LuAgSSe (C2/m)

LuAgSSe was modelled from ScCuSSe (C2/m; itself a constructed crystal) by replacing Sc by Lu, then replacing Cu by Ag.

Method
Structure relaxed by PBEsol in the program GPAW. Also run on that structure: the hybrid HSE06 (VASP). Relaxed separately: the machine-learned potential PET-OMat-S+D3(BJ).

Computing times, on virtual CPUs of a shared Intel Xeon server
Method | k-points | One run
PBEsol (GPAW) | 7×4×7 | 3.1 min on 6 CPUs
r2SCAN (VASP) | 7×4×7 | not given
TM (VASP) | 7×4×7 | not given
HSE06 (VASP) | 4×3×4 | not given
PET-OMat-S+D3(BJ) | n/a | under 1 s on 1 CPU
One run is the wall time to compute the 8-atom cell from scratch, at fixed geometry with those k-points, plus any analysis of its bands, orbitals and charges, which differs between methods.

The formation energy's elemental references include the S8 molecule.

Structure
data_LuAgSSe
_symmetry_space_group_name_H-M 'C2/m'
_symmetry_Int_Tables_number 12
_cell_length_a 14.982
_cell_length_b 3.961
_cell_length_c 6.841
_cell_angle_alpha 90
_cell_angle_beta 115.41
_cell_angle_gamma 90
loop_
_atom_site_label
_atom_site_fract_x
_atom_site_fract_y
_atom_site_fract_z
S1 0.6458 0 0.3068
Lu1 0.2566 0 0.267
Ag1 0.0571 0 0.3739
Se1 0.1337 0 0.8183

Lu has 3 S at 2.64 to 2.67 and 3 Se at 2.79 to 2.82 Å.

Properties
Property | PBEsol | HSE06 | PET-OMat-S+D3(BJ)
Band gap (eV) | 1.64 | 2.67 | n/a
Formation energy (eV/atom) | −1.225 | n/a | −1.288
Volume per atom (Å³) | 22.92 | n/a | 23.10
Bulk modulus (GPa) | n/a | n/a | 53

In PBEsol the valence edge is mainly Se p, S p and Ag d.

Stability
At 0 K, PET-OMat-S+D3(BJ) finds no imaginary vibration in a supercell of 32 atoms.